Relaxed surfaces of AlCo3Ir4 (P4/mmm)

Miller indices refer to the conventional cell with roughly a = 3.8 Å, c = 7.3 Å. A slab's termination, or an adsorbate's site, needn't be the most stable one. Unless it was free, the lattice is the bulk crystal's, which may come from another functional.

A (112) slab (4 Al, 12 Co and 16 Ir atoms, net moment 12 μB), relaxed in RPBE:
32
Lattice="5.4275 0 0 0 9.0381 0 0 0 20.857" pbc="T T F"
Al 0 5.713 7.146
Ir 1.374 3.46 7.198
Ir 4.053 3.46 7.198
Ir 1.365 8.003 7.209
Ir 4.063 8.003 7.209
Co 0 1.173 7.261
Co 2.714 1.177 7.268
Co 2.714 5.722 7.264
Co 0 4.144 9.342
Al 2.714 4.137 9.334
Co 0 8.672 9.303
Co 2.714 8.67 9.321
Ir 1.361 1.866 9.352
Ir 4.067 1.866 9.352
Ir 1.346 6.416 9.373
Ir 4.081 6.416 9.373
Ir 1.367 0.253 11.484
Ir 4.06 0.253 11.484
Al 0 2.532 11.523
Co 2.714 2.525 11.515
Ir 1.353 4.803 11.505
Ir 4.075 4.803 11.505
Co 0 7.037 11.536
Co 2.714 7.035 11.554
Co 0 0.947 13.593
Co 0 5.492 13.589
Co 2.714 5.496 13.596
Ir 1.349 7.704 13.648
Ir 4.079 7.704 13.648
Al 2.714 0.955 13.711
Ir 1.34 3.209 13.659
Ir 4.088 3.209 13.659

A (112) slab with H added as an adsorbate (4 Al, 12 Co, 1 H and 16 Ir atoms, net moment 11.9 μB), relaxed in RPBE with the first 16 atoms held:
33
Lattice="5.4275 0 0 0 9.0381 0 0 0 20.857" pbc="T T F"
Ir 1.374 3.46 5.948
Ir 4.053 3.46 5.948
Al 0 5.713 5.896
Co 0 1.173 6.011
Co 2.714 1.177 6.018
Co 2.714 5.722 6.014
Ir 1.365 8.003 5.959
Ir 4.063 8.003 5.959
Ir 1.361 1.866 8.102
Ir 4.067 1.866 8.102
Co 0 4.144 8.092
Al 2.714 4.137 8.084
Ir 1.346 6.416 8.123
Ir 4.081 6.416 8.123
Co 0 8.672 8.053
Co 2.714 8.67 8.071
Ir 1.365 0.26 10.233
Ir 4.062 0.26 10.233
Al 0 2.541 10.263
Co 2.714 2.53 10.257
Ir 1.354 4.811 10.258
Ir 4.073 4.811 10.258
Co 2.714 7.046 10.312
Co 0 7.051 10.275
Co 0 0.952 12.339
Co 0 5.464 12.343
Al 2.714 0.942 12.444
Ir 1.344 3.202 12.397
Ir 4.084 3.202 12.397
Co 2.714 5.481 12.357
Ir 1.308 7.708 12.439
Ir 4.12 7.708 12.439
H 2.714 7.152 13.455

A (112) slab with H added as an adsorbate (4 Al, 12 Co, 1 H and 16 Ir atoms, net moment 11.9 μB), relaxed in RPBE with the first 16 atoms held:
33
Lattice="5.4275 0 0 0 9.0381 0 0 0 20.857" pbc="T T F"
Ir 1.374 3.46 5.948
Ir 4.053 3.46 5.948
Al 0 5.713 5.896
Co 0 1.173 6.011
Co 2.714 1.177 6.018
Co 2.714 5.722 6.014
Ir 1.365 8.003 5.959
Ir 4.063 8.003 5.959
Ir 1.361 1.866 8.102
Ir 4.067 1.866 8.102
Co 0 4.144 8.092
Al 2.714 4.137 8.084
Ir 1.346 6.416 8.123
Ir 4.081 6.416 8.123
Co 0 8.672 8.053
Co 2.714 8.67 8.071
Ir 1.368 0.26 10.23
Ir 4.059 0.26 10.23
Al 0 2.539 10.256
Co 2.714 2.534 10.272
Ir 1.353 4.804 10.259
Ir 4.075 4.804 10.259
Co 0 7.041 10.286
Co 2.714 7.04 10.308
Co 0 0.955 12.334
Co 0 5.528 12.339
Co 2.714 5.532 12.343
Al 2.714 0.977 12.448
Ir 1.349 7.727 12.395
Ir 4.078 7.727 12.395
Ir 1.298 3.213 12.46
Ir 4.13 3.213 12.46
H 2.714 3.834 13.392

A (112) slab with H added as an adsorbate (4 Al, 12 Co, 1 H and 16 Ir atoms, net moment 11.9 μB), relaxed in RPBE with the first 16 atoms held:
33
Lattice="5.4275 0 0 0 9.0381 0 0 0 20.857" pbc="T T F"
Ir 1.374 3.46 5.948
Ir 4.053 3.46 5.948
Al 0 5.713 5.896
Co 0 1.173 6.011
Co 2.714 1.177 6.018
Co 2.714 5.722 6.014
Ir 1.365 8.003 5.959
Ir 4.063 8.003 5.959
Ir 1.361 1.866 8.102
Ir 4.067 1.866 8.102
Co 0 4.144 8.092
Al 2.714 4.137 8.084
Ir 1.346 6.416 8.123
Ir 4.081 6.416 8.123
Co 0 8.672 8.053
Co 2.714 8.67 8.071
Ir 1.368 0.257 10.237
Ir 4.06 0.257 10.237
Al 0 2.537 10.274
Co 2.714 2.532 10.26
Ir 1.352 4.811 10.251
Ir 4.076 4.811 10.251
Co 0 7.048 10.303
Co 2.714 7.045 10.279
Co 0 5.491 12.339
Co 2.714 5.479 12.335
Co 0 0.971 12.361
Al 2.714 0.969 12.441
Ir 1.342 3.218 12.406
Ir 4.086 3.218 12.406
Ir 1.388 7.691 12.427
Ir 4.039 7.691 12.427
H 0 8.365 13.394

A (112) slab with OH added as an adsorbate (4 Al, 12 Co, 1 H, 16 Ir and 1 O atoms, net moment 12 μB), relaxed in RPBE with the first 16 atoms held:
34
Lattice="5.4275 0 0 0 9.0381 0 0 0 20.857" pbc="T T F"
Ir 1.374 3.46 5.948
Ir 4.053 3.46 5.948
Al 0 5.713 5.896
Co 0 1.173 6.011
Co 2.714 1.177 6.018
Co 2.714 5.722 6.014
Ir 1.365 8.003 5.959
Ir 4.063 8.003 5.959
Ir 1.361 1.866 8.102
Ir 4.067 1.866 8.102
Co 0 4.144 8.092
Al 2.714 4.137 8.084
Ir 1.346 6.416 8.123
Ir 4.081 6.416 8.123
Co 0 8.672 8.053
Co 2.714 8.67 8.071
Ir 1.357 4.787 10.233
Ir 1.343 0.255 10.252
Ir 4.035 0.265 10.283
Co 2.713 2.511 10.278
Al 5.418 2.513 10.284
Ir 4.078 4.789 10.259
Co 0.004 7.034 10.26
Co 2.704 7.027 10.286
Co 0.035 5.481 12.328
Co 2.699 5.479 12.329
Ir 4.083 7.63 12.349
Co 0.061 0.903 12.407
Ir 1.353 3.206 12.389
Ir 4.109 3.271 12.397
Ir 1.354 7.673 12.39
Al 2.668 0.906 12.58
O 3.976 1.383 13.86
H 4 1.539 14.818
